Relaxed structures from a DFT study of the etch step (*O)3Si(NH2) + HF(g) → (*O)3SiF + NH3(g) (HF replacing NH2) on α-cristobalite SiO2(101) with 4.9 single silanols per nm²

They can include metastable forms, forms that only their symmetry keeps from distorting, and reference structures, such as a clean host or a free molecule. Many lattices were held, and may come from another functional. Learned potentials proposed many of the starting structures, and made any amorphous part.

A slab (1 F, 18 H, 1 N, 63 O and 32 Si atoms), relaxed in r2SCAN+rVV10 with the first 40 atoms held:
115
Lattice="12.8567 0 0 -2.0524 12.6918 0 0 0 25" pbc="T T F"
H 7.08 2.814 6
H 3.353 5.987 6
H -0.375 9.16 6
H 8.755 12.333 6
H 1.73 0.184 6.474
H 10.859 3.357 6.474
H 7.132 6.53 6.474
H 3.405 9.703 6.474
O 5.86 1.102 7.332
O 2.133 4.275 7.332
O 11.262 7.448 7.332
O 7.535 10.621 7.332
Si 6.589 2.542 7.355
Si 2.862 5.715 7.355
Si -0.866 8.888 7.355
Si 8.264 12.061 7.355
Si 2.254 0.295 7.843
O 9.267 0.518 7.774
Si 11.383 3.467 7.843
O 5.539 3.691 7.774
Si 7.656 6.64 7.843
O 1.812 6.864 7.774
Si 3.929 9.813 7.843
O 10.941 10.037 7.774
O 0 2.816 7.898
O 9.129 5.989 7.898
O 5.402 9.162 7.898
O 1.675 12.335 7.898
Si 5.232 0.017 8.345
O 2.383 1.84 8.29
Si 1.505 3.19 8.345
O 11.512 5.013 8.29
Si 10.634 6.363 8.345
O 7.785 8.186 8.29
Si 6.907 9.536 8.345
O 4.058 11.358 8.29
O 7.806 2.577 8.414
O 4.078 5.75 8.414
O 0.351 8.923 8.414
O 9.481 12.096 8.414
Si 9.109 1.721 8.849
Si 10.774 11.236 8.849
O 10.409 2.677 8.866
Si 5.38 4.893 8.854
O 6.681 5.85 8.864
Si 1.65 8.065 8.857
O 2.953 9.022 8.865
O -0.773 12.186 8.869
O 5.227 0.624 9.839
O 1.547 3.828 9.827
O 10.673 7.018 9.815
O 6.918 10.188 9.824
O 10.505 10.652 10.328
O 8.941 1.148 10.354
O 5.209 4.317 10.354
O 1.465 7.491 10.356
O 0.167 2.118 11.245
O 9.229 5.332 11.201
O 5.484 8.519 11.242
Si 4.609 0.413 11.312
Si 0.906 3.56 11.28
Si 10.009 6.75 11.253
Si 6.281 9.926 11.278
O 1.791 11.689 11.409
O -0.145 4.74 11.619
O 8.976 7.94 11.6
O 3.617 1.636 11.656
O 5.267 11.13 11.667
Si 11.07 10.806 11.837
Si 9.478 1.376 11.867
Si 5.705 4.537 11.883
Si 1.945 7.686 11.894
O -0.326 10.134 11.908
O 10.937 0.746 12.104
O 7.179 3.92 12.123
O 3.425 7.075 12.113
O 9.578 2.938 12.247
O 5.824 6.106 12.249
O -1.619 12.362 12.238
O 2.052 9.242 12.306
O 5.836 0.473 12.373
Si 12.497 1.068 12.369
O 2.059 3.604 12.414
Si 8.724 4.306 12.356
O 11.17 6.756 12.378
Si 4.964 7.467 12.37
O 7.454 9.945 12.39
Si 1.144 10.582 12.415
Si -0.373 5.886 12.745
Si 8.762 9.062 12.75
Si 5.106 12.324 12.74
O 8.44 0.599 12.845
Si 3.393 2.769 12.801
O 4.665 3.769 12.848
O 0.908 6.867 12.831
O 10.046 10.04 12.834
O -0.138 1.721 13.844
O 8.958 5.001 13.813
O 5.161 8.15 13.837
O 1.013 11.11 13.922
H 9.869 4.965 14.144
H 0.755 1.647 14.209
O 3.078 2.1 14.24
O -0.753 5.19 14.17
H 6.067 8.142 14.179
O 8.396 8.345 14.166
H 8.756 7.464 14.323
H 4.649 10.668 14.348
N 4.822 11.674 14.346
H -0.307 4.367 14.397
H 1.644 11.7 14.373
H 3.726 1.484 14.623
H 3.653 12.304 14.835
H 5.585 11.847 14.994
F 4.786 0.051 15.131

A slab (1 F, 18 H, 1 N, 63 O and 32 Si atoms), relaxed in r2SCAN+rVV10 with the first 40 atoms held:
115
Lattice="12.8567 0 0 -2.0524 12.6918 0 0 0 25" pbc="T T F"
H 7.08 2.814 6
H 3.353 5.987 6
H -0.375 9.16 6
H 8.755 12.333 6
H 1.73 0.184 6.474
H 10.859 3.357 6.474
H 7.132 6.53 6.474
H 3.405 9.703 6.474
O 5.86 1.102 7.332
O 2.133 4.275 7.332
O 11.262 7.448 7.332
O 7.535 10.621 7.332
Si 6.589 2.542 7.355
Si 2.862 5.715 7.355
Si -0.866 8.888 7.355
Si 8.264 12.061 7.355
Si 2.254 0.295 7.843
O 9.267 0.518 7.774
Si 11.383 3.467 7.843
O 5.539 3.691 7.774
Si 7.656 6.64 7.843
O 1.812 6.864 7.774
Si 3.929 9.813 7.843
O 10.941 10.037 7.774
O 0 2.816 7.898
O 9.129 5.989 7.898
O 5.402 9.162 7.898
O 1.675 12.335 7.898
Si 5.232 0.017 8.345
O 2.383 1.84 8.29
Si 1.505 3.19 8.345
O 11.512 5.013 8.29
Si 10.634 6.363 8.345
O 7.785 8.186 8.29
Si 6.907 9.536 8.345
O 4.058 11.358 8.29
O 7.806 2.577 8.414
O 4.078 5.75 8.414
O 0.351 8.923 8.414
O 9.481 12.096 8.414
Si 9.104 1.718 8.859
O 10.408 2.674 8.864
Si 5.378 4.89 8.853
O 6.68 5.849 8.866
Si 1.652 8.066 8.858
O 2.956 9.018 8.866
Si 10.78 11.24 8.85
O -0.773 12.192 8.869
O 5.269 0.686 9.8
O 1.531 3.816 9.829
O 10.711 7.001 9.819
O 6.85 10.199 9.826
O 5.186 4.308 10.35
O 8.924 1.159 10.368
O 1.467 7.504 10.365
O 10.561 10.674 10.35
O 0.064 2.129 11.233
O 9.211 5.326 11.177
Si 10.028 6.72 11.243
O 1.885 11.636 11.226
Si 4.698 0.384 11.273
Si 0.871 3.538 11.268
O 5.504 8.487 11.27
Si 6.264 9.919 11.305
O 3.613 1.54 11.629
O -0.143 4.744 11.617
O 9.01 7.924 11.562
Si 9.371 1.401 11.909
Si 5.667 4.49 11.886
Si 1.94 7.691 11.906
Si 11.083 10.864 11.871
O 5.271 11.064 11.858
O -0.282 10.29 12.033
O 7.154 3.905 12.116
O 3.417 7.086 12.145
O 10.829 0.743 12.186
O 5.901 0.447 12.314
O 9.569 2.969 12.254
Si 8.693 4.318 12.342
O 5.782 6.053 12.28
O 2.045 9.244 12.33
O 7.528 9.921 12.324
O -1.709 12.417 12.303
Si 12.386 1.116 12.388
O 2.04 3.534 12.384
O 11.161 6.725 12.396
Si 4.967 7.441 12.393
Si 1.255 10.653 12.353
Si 8.813 9.031 12.712
Si 3.367 2.675 12.751
O 4.626 3.693 12.834
Si -0.368 5.87 12.758
O 0.895 6.875 12.84
O 10.085 10.023 12.839
O 8.295 0.734 12.899
Si 5.088 12.247 12.985
O -0.224 1.826 13.841
O 8.912 5.049 13.79
O 1.37 11.381 13.807
O 5.23 8.098 13.865
H 7.343 11.37 13.935
H 9.817 4.991 14.133
O 8.444 8.32 14.134
H 2.277 11.45 14.147
H 0.694 1.8 14.154
O 3.015 1.97 14.18
O -0.714 5.148 14.178
H 6.103 7.9 14.23
H 3.284 1.047 14.273
H -0.405 4.241 14.291
H 8.769 7.42 14.266
N 6.39 11.366 14.284
F 4.106 11.862 14.262
H 6.125 10.4 14.468
H 6.359 11.873 15.163

A slab (1 F, 18 H, 1 N, 63 O and 32 Si atoms), relaxed in r2SCAN+rVV10 with the first 40 atoms held:
115
Lattice="12.8567 0 0 -2.0524 12.6918 0 0 0 25" pbc="T T F"
H 7.08 2.814 6
H 3.353 5.987 6
H -0.375 9.16 6
H 8.755 12.333 6
H 1.73 0.184 6.474
H 10.859 3.357 6.474
H 7.132 6.53 6.474
H 3.405 9.703 6.474
O 5.86 1.102 7.332
O 2.133 4.275 7.332
O 11.262 7.448 7.332
O 7.535 10.621 7.332
Si 6.589 2.542 7.355
Si 2.862 5.715 7.355
Si -0.866 8.888 7.355
Si 8.264 12.061 7.355
Si 2.254 0.295 7.843
O 9.267 0.518 7.774
Si 11.383 3.467 7.843
O 5.539 3.691 7.774
Si 7.656 6.64 7.843
O 1.812 6.864 7.774
Si 3.929 9.813 7.843
O 10.941 10.037 7.774
O 0 2.816 7.898
O 9.129 5.989 7.898
O 5.402 9.162 7.898
O 1.675 12.335 7.898
Si 5.232 0.017 8.345
O 2.383 1.84 8.29
Si 1.505 3.19 8.345
O 11.512 5.013 8.29
Si 10.634 6.363 8.345
O 7.785 8.186 8.29
Si 6.907 9.536 8.345
O 4.058 11.358 8.29
O 7.806 2.577 8.414
O 4.078 5.75 8.414
O 0.351 8.923 8.414
O 9.481 12.096 8.414
Si 9.105 1.719 8.858
O 10.408 2.675 8.864
Si 5.378 4.89 8.853
O 6.68 5.849 8.866
Si 1.652 8.066 8.858
O 2.956 9.018 8.866
Si 10.78 11.239 8.85
O -0.773 12.192 8.869
O 5.273 0.683 9.801
O 1.524 3.814 9.83
O 10.712 7.002 9.818
O 6.851 10.195 9.829
O 5.185 4.309 10.35
O 10.563 10.67 10.349
O 8.928 1.161 10.367
O 1.464 7.509 10.366
O 0.033 2.149 11.239
O 9.189 5.347 11.177
Si 10.018 6.733 11.237
O 1.862 11.646 11.221
Si 4.685 0.388 11.27
Si 0.857 3.548 11.269
O 5.483 8.5 11.278
Si 6.257 9.925 11.306
O 9.008 7.947 11.543
O 3.603 1.553 11.609
O -0.144 4.767 11.613
O 5.275 11.085 11.848
Si 9.36 1.419 11.909
Si 5.656 4.498 11.888
Si 1.93 7.703 11.909
Si 11.073 10.872 11.873
O 7.143 3.914 12.127
O -0.294 10.298 12.055
O 10.812 0.754 12.211
O 9.563 2.988 12.243
O 3.403 7.092 12.155
O 5.874 0.446 12.326
Si 8.681 4.333 12.342
O 5.769 6.062 12.278
O 2.039 9.257 12.327
O 7.511 9.917 12.337
O -1.721 12.43 12.288
Si 12.372 1.126 12.393
O 2.023 3.533 12.389
O 11.145 6.737 12.396
Si 4.953 7.448 12.399
Si 1.246 10.665 12.357
Si 3.356 2.677 12.742
Si 8.806 9.036 12.711
O 4.61 3.701 12.832
Si -0.379 5.888 12.756
O 0.879 6.897 12.844
O 10.067 10.042 12.84
O 8.266 0.769 12.889
Si 5.083 12.259 12.981
O -0.225 1.822 13.85
O 8.908 5.064 13.79
O 1.376 11.4 13.807
O 5.216 8.099 13.873
H 7.362 11.454 13.926
H 9.813 5.004 14.131
O 8.457 8.302 14.125
H 2.287 11.466 14.139
H 3.264 1.018 14.229
H 0.694 1.795 14.156
O 3.015 1.95 14.163
O -0.733 5.165 14.174
H 8.753 7.387 14.226
H 6.087 7.9 14.241
H -0.391 4.273 14.31
N 6.41 11.411 14.272
F 4.11 11.837 14.255
H 6.181 10.436 14.454
H 6.358 11.913 15.153

A slab (1 F, 18 H, 1 N, 63 O and 32 Si atoms), relaxed in r2SCAN+rVV10 with the first 40 atoms held:
115
Lattice="12.8567 0 0 -2.0524 12.6918 0 0 0 25" pbc="T T F"
H 7.08 2.814 6
H 3.353 5.987 6
H -0.375 9.16 6
H 8.755 12.333 6
H 1.73 0.184 6.474
H 10.859 3.357 6.474
H 7.132 6.53 6.474
H 3.405 9.703 6.474
O 5.86 1.102 7.332
O 2.133 4.275 7.332
O 11.262 7.448 7.332
O 7.535 10.621 7.332
Si 6.589 2.542 7.355
Si 2.862 5.715 7.355
Si -0.866 8.888 7.355
Si 8.264 12.061 7.355
Si 2.254 0.295 7.843
O 9.267 0.518 7.774
Si 11.383 3.467 7.843
O 5.539 3.691 7.774
Si 7.656 6.64 7.843
O 1.812 6.864 7.774
Si 3.929 9.813 7.843
O 10.941 10.037 7.774
O 0 2.816 7.898
O 9.129 5.989 7.898
O 5.402 9.162 7.898
O 1.675 12.335 7.898
Si 5.232 0.017 8.345
O 2.383 1.84 8.29
Si 1.505 3.19 8.345
O 11.512 5.013 8.29
Si 10.634 6.363 8.345
O 7.785 8.186 8.29
Si 6.907 9.536 8.345
O 4.058 11.358 8.29
O 7.806 2.577 8.414
O 4.078 5.75 8.414
O 0.351 8.923 8.414
O 9.481 12.096 8.414
Si 9.111 1.723 8.845
Si 10.775 11.235 8.849
O 10.411 2.679 8.866
Si 5.378 4.891 8.85
O 6.679 5.847 8.866
Si 1.651 8.066 8.854
O 2.952 9.024 8.867
O -0.773 12.189 8.868
O 5.28 0.639 9.836
O 1.54 3.828 9.826
O 10.628 7.043 9.811
O 6.901 10.173 9.825
O 8.96 1.147 10.349
O 5.188 4.281 10.336
O 10.533 10.646 10.329
O 1.465 7.493 10.356
O 0.177 2.095 11.244
O 9.185 5.398 11.205
Si 4.642 0.386 11.291
Si 0.898 3.548 11.273
Si 9.961 6.836 11.271
O 5.446 8.514 11.274
Si 6.278 9.904 11.286
O 1.826 11.652 11.284
O 3.61 1.58 11.63
O -0.158 4.713 11.626
O 5.283 11.14 11.648
O 8.981 8.023 11.7
Si 11.094 10.771 11.838
Si 9.473 1.4 11.862
Si 5.701 4.494 11.858
Si 1.953 7.646 11.893
O -0.267 10.169 11.918
O 7.176 3.877 12.083
O 3.423 7.022 12.113
O 10.926 0.757 12.152
O 9.591 2.971 12.211
O 5.826 6.061 12.205
Si 8.708 4.326 12.318
O 2.076 9.202 12.336
Si 1.232 10.577 12.336
O -1.641 12.336 12.261
O 5.804 0.424 12.423
Si 12.498 1.056 12.373
O 2.07 3.593 12.391
O 11.171 6.758 12.354
Si 4.966 7.42 12.376
O 7.438 9.915 12.387
Si -0.396 5.878 12.732
Si 5.116 12.313 12.735
O 8.421 0.63 12.824
Si 3.387 2.728 12.753
O 4.667 3.71 12.832
O 0.902 6.843 12.827
O 10.159 9.951 12.85
Si 8.739 9.115 12.983
O -0.118 1.71 13.849
O 8.891 5.006 13.795
O 1.329 11.301 13.799
H 8.532 7.073 13.933
O 5.172 8 13.877
H 0.806 1.731 14.143
H 9.8 5.021 14.135
O 3.028 2.018 14.179
O -0.773 5.189 14.164
H 6.08 7.954 14.211
O 8.412 8.005 14.172
F 4.99 11.676 14.179
H 8.519 11.391 14.283
H 3.448 1.168 14.353
H -0.376 4.332 14.356
H 1.519 10.731 14.549
N 8.433 10.43 14.603
H 7.5 10.319 14.992
H 9.105 10.278 15.348

A slab (1 F, 18 H, 1 N, 63 O and 32 Si atoms), relaxed in r2SCAN+rVV10 with the first 40 atoms held:
115
Lattice="12.8567 0 0 -2.0524 12.6918 0 0 0 25" pbc="T T F"
H 7.08 2.814 6
H 3.353 5.987 6
H -0.375 9.16 6
H 8.755 12.333 6
H 1.73 0.184 6.474
H 10.859 3.357 6.474
H 7.132 6.53 6.474
H 3.405 9.703 6.474
O 5.86 1.102 7.332
O 2.133 4.275 7.332
O 11.262 7.448 7.332
O 7.535 10.621 7.332
Si 6.589 2.542 7.355
Si 2.862 5.715 7.355
Si -0.866 8.888 7.355
Si 8.264 12.061 7.355
Si 2.254 0.295 7.843
O 9.267 0.518 7.774
Si 11.383 3.467 7.843
O 5.539 3.691 7.774
Si 7.656 6.64 7.843
O 1.812 6.864 7.774
Si 3.929 9.813 7.843
O 10.941 10.037 7.774
O 0 2.816 7.898
O 9.129 5.989 7.898
O 5.402 9.162 7.898
O 1.675 12.335 7.898
Si 5.232 0.017 8.345
O 2.383 1.84 8.29
Si 1.505 3.19 8.345
O 11.512 5.013 8.29
Si 10.634 6.363 8.345
O 7.785 8.186 8.29
Si 6.907 9.536 8.345
O 4.058 11.358 8.29
O 7.806 2.577 8.414
O 4.078 5.75 8.414
O 0.351 8.923 8.414
O 9.481 12.096 8.414
Si 10.777 11.237 8.849
Si 9.109 1.721 8.852
O 10.409 2.678 8.865
Si 5.379 4.892 8.853
O 6.681 5.85 8.864
Si 1.65 8.064 8.853
O 2.952 9.021 8.867
O -0.772 12.188 8.869
O 5.234 0.645 9.829
O 1.544 3.826 9.826
O 10.676 7.016 9.817
O 6.9 10.18 9.83
O 5.199 4.311 10.348
O 1.451 7.483 10.348
O 10.537 10.656 10.337
O 8.945 1.155 10.359
O 0.141 2.119 11.235
O 9.214 5.333 11.192
Si 10 6.748 11.249
Si 4.59 0.416 11.289
Si 0.894 3.555 11.274
O 5.464 8.525 11.267
Si 6.26 9.935 11.29
O 1.761 11.683 11.302
O 3.586 1.628 11.632
O -0.154 4.742 11.605
O 8.974 7.945 11.587
O 5.257 11.141 11.686
Si 9.449 1.384 11.883
Si 5.687 4.527 11.879
Si 1.932 7.668 11.884
Si 11.056 10.824 11.859
O -0.333 10.168 12.009
O 10.912 0.76 12.142
O 7.163 3.917 12.117
O 3.406 7.058 12.109
O 5.806 6.097 12.241
O 9.562 2.949 12.26
O 2.039 9.23 12.289
O -1.648 12.378 12.268
O 5.786 0.449 12.373
Si 12.472 1.091 12.381
O 2.04 3.591 12.413
Si 8.705 4.314 12.352
O 11.156 6.747 12.381
Si 4.944 7.455 12.378
O 7.444 9.939 12.393
Si 1.185 10.6 12.357
Si -0.386 5.874 12.741
Si 8.75 9.053 12.747
O 8.397 0.618 12.846
Si 3.374 2.749 12.794
O 4.646 3.752 12.838
O 0.887 6.87 12.83
O 10.03 10.042 12.839
Si 5.066 12.327 12.777
O -0.134 1.766 13.843
O 8.929 5.035 13.8
O 1.357 11.311 13.805
O 5.113 8.105 13.86
H 9.832 4.981 14.148
H 0.777 1.726 14.175
O 3.055 2.075 14.225
O -0.747 5.165 14.163
H 8.692 7.396 14.25
H 6.018 8.151 14.199
O 8.411 8.315 14.158
H -0.356 4.3 14.337
H 4.375 10.817 14.428
N 4.793 11.744 14.385
H 3.739 1.518 14.648
H 1.044 10.879 14.602
H 5.725 0.032 15.027
H 5.616 11.741 14.978
F 5.06 0.635 15.434

A slab (1 F, 18 H, 1 N, 63 O and 32 Si atoms), relaxed in r2SCAN+rVV10 with the first 40 atoms held:
115
Lattice="12.8567 0 0 -2.0524 12.6918 0 0 0 25" pbc="T T F"
H 7.08 2.814 6
H 3.353 5.987 6
H -0.375 9.16 6
H 8.755 12.333 6
H 1.73 0.184 6.474
H 10.859 3.357 6.474
H 7.132 6.53 6.474
H 3.405 9.703 6.474
O 5.86 1.102 7.332
O 2.133 4.275 7.332
O 11.262 7.448 7.332
O 7.535 10.621 7.332
Si 6.589 2.542 7.355
Si 2.862 5.715 7.355
Si -0.866 8.888 7.355
Si 8.264 12.061 7.355
Si 2.254 0.295 7.843
O 9.267 0.518 7.774
Si 11.383 3.467 7.843
O 5.539 3.691 7.774
Si 7.656 6.64 7.843
O 1.812 6.864 7.774
Si 3.929 9.813 7.843
O 10.941 10.037 7.774
O 0 2.816 7.898
O 9.129 5.989 7.898
O 5.402 9.162 7.898
O 1.675 12.335 7.898
Si 5.232 0.017 8.345
O 2.383 1.84 8.29
Si 1.505 3.19 8.345
O 11.512 5.013 8.29
Si 10.634 6.363 8.345
O 7.785 8.186 8.29
Si 6.907 9.536 8.345
O 4.058 11.358 8.29
O 7.806 2.577 8.414
O 4.078 5.75 8.414
O 0.351 8.923 8.414
O 9.481 12.096 8.414
Si 1.651 8.06 8.847
Si 9.107 1.72 8.855
O 10.408 2.676 8.866
Si 5.378 4.892 8.854
O 6.68 5.849 8.865
O 2.949 9.023 8.866
Si 10.786 11.238 8.859
O -0.773 12.199 8.864
O 5.204 0.676 9.82
O 1.513 3.868 9.802
O 10.653 7.015 9.82
O 6.913 10.188 9.822
O 1.461 7.422 10.318
O 8.924 1.151 10.359
O 5.191 4.314 10.352
O 10.648 10.67 10.37
O 0.067 2.219 11.233
Si 0.829 3.65 11.239
O 9.162 5.391 11.242
O 5.425 8.564 11.246
Si 4.556 0.501 11.285
Si 9.963 6.8 11.256
Si 6.231 9.969 11.264
O 1.701 11.781 11.321
O 3.551 1.71 11.648
O -0.21 4.848 11.553
O 8.961 8.028 11.566
O 5.22 11.185 11.599
Si 1.922 7.681 11.847
Si 9.389 1.392 11.896
Si 5.656 4.562 11.886
Si 11.072 10.919 11.92
O 3.392 7.091 12.147
O 2.039 9.27 12.094
O 10.864 0.803 12.168
O 9.497 2.963 12.248
O 7.12 3.947 12.161
O 5.792 6.138 12.21
O 1.999 3.734 12.345
O -0.318 10.335 12.281
O -1.682 12.492 12.259
O 5.761 0.537 12.363
Si 12.414 1.189 12.386
Si 8.666 4.34 12.381
O 11.113 6.826 12.396
Si 4.936 7.495 12.371
O 7.394 9.99 12.39
Si 1.257 10.643 12.385
Si -0.421 5.951 12.726
Si 8.724 9.132 12.732
Si 4.994 12.317 12.738
O 8.335 0.605 12.846
Si 3.293 2.86 12.773
O 0.854 6.946 12.815
O 9.988 10.138 12.836
O 4.593 3.823 12.855
O -0.188 1.885 13.836
O 8.91 5.02 13.843
O 5.167 8.148 13.845
O 1.738 11.119 13.883
H 2.737 11.105 13.98
H 0.738 1.906 14.135
O -0.766 5.211 14.135
O 8.378 8.389 14.14
O 2.827 2.248 14.191
H 9.822 4.98 14.17
H 6.078 8.122 14.172
N 4.55 11.48 14.175
H -0.371 4.345 14.298
H 8.766 7.52 14.297
H 5.007 10.588 14.342
H 3.313 1.579 14.711
H 1.561 12.195 14.929
H 4.516 12.009 15.04
F 3.739 0.223 15.573

A slab (1 F, 15 H, 63 O and 32 Si atoms), relaxed in r2SCAN+rVV10 with the first 40 atoms held:
111
Lattice="12.8567 0 0 -2.0524 12.6918 0 0 0 25" pbc="T T F"
H 7.08 2.814 6
H 3.353 5.987 6
H -0.375 9.16 6
H 8.755 12.333 6
H 1.73 0.184 6.474
H 10.859 3.357 6.474
H 7.132 6.53 6.474
H 3.405 9.703 6.474
O 5.86 1.102 7.332
O 2.133 4.275 7.332
O 11.262 7.448 7.332
O 7.535 10.621 7.332
Si 6.589 2.542 7.355
Si 2.862 5.715 7.355
Si -0.866 8.888 7.355
Si 8.264 12.061 7.355
Si 2.254 0.295 7.843
O 9.267 0.518 7.774
Si 11.383 3.467 7.843
O 5.539 3.691 7.774
Si 7.656 6.64 7.843
O 1.812 6.864 7.774
Si 3.929 9.813 7.843
O 10.941 10.037 7.774
O 0 2.816 7.898
O 9.129 5.989 7.898
O 5.402 9.162 7.898
O 1.675 12.335 7.898
Si 5.232 0.017 8.345
O 2.383 1.84 8.29
Si 1.505 3.19 8.345
O 11.512 5.013 8.29
Si 10.634 6.363 8.345
O 7.785 8.186 8.29
Si 6.907 9.536 8.345
O 4.058 11.358 8.29
O 7.806 2.577 8.414
O 4.078 5.75 8.414
O 0.351 8.923 8.414
O 9.481 12.096 8.414
Si 9.109 1.723 8.849
O 10.41 2.678 8.865
Si 5.378 4.891 8.854
O 6.68 5.848 8.865
Si 1.649 8.065 8.854
O 2.954 9.021 8.867
Si 10.777 11.237 8.851
O -0.772 12.189 8.868
O 5.26 0.631 9.838
O 1.537 3.838 9.821
O 10.674 7.016 9.816
O 6.902 10.162 9.836
O 5.191 4.301 10.346
O 10.542 10.666 10.342
O 8.939 1.157 10.352
O 1.442 7.499 10.353
O 0.137 2.127 11.227
O 9.189 5.352 11.19
Si 9.988 6.76 11.246
Si 4.601 0.398 11.288
Si 0.878 3.568 11.263
O 5.464 8.529 11.313
Si 6.269 9.932 11.303
O 1.754 11.678 11.29
O 3.586 1.611 11.609
O -0.169 4.749 11.605
O 8.973 7.967 11.579
O 5.276 11.159 11.662
Si 9.441 1.399 11.874
Si 5.676 4.519 11.879
Si 1.924 7.67 11.891
Si 11.058 10.839 11.866
O -0.329 10.193 12.014
O 10.901 0.769 12.13
O 7.153 3.911 12.119
O 3.394 7.049 12.097
O 9.561 2.965 12.243
O 5.787 6.085 12.24
Si 8.693 4.323 12.347
O 2.031 9.228 12.321
O -1.652 12.397 12.272
O 5.763 0.427 12.416
Si 12.458 1.104 12.374
O 2.041 3.611 12.388
O 11.142 6.754 12.38
Si 4.928 7.446 12.404
O 7.451 9.949 12.405
Si 1.191 10.605 12.365
Si 3.358 2.742 12.749
Si -0.402 5.881 12.743
O 8.375 0.649 12.829
O 4.635 3.728 12.836
O 0.874 6.87 12.832
Si 8.758 9.063 12.756
O 10.035 10.056 12.843
Si 5.076 12.328 12.755
O -0.162 1.799 13.83
O 8.913 5.039 13.798
O 1.345 11.335 13.816
O 5.047 8.04 13.904
H 0.749 1.767 14.159
O 2.996 2.024 14.167
H 9.815 4.989 14.15
O -0.768 5.169 14.161
H 8.679 7.375 14.224
H 5.926 8.234 14.248
O 8.448 8.311 14.162
F 4.911 11.693 14.187
H -0.395 4.296 14.331
H 3.425 1.181 14.355
H 1.507 10.776 14.581
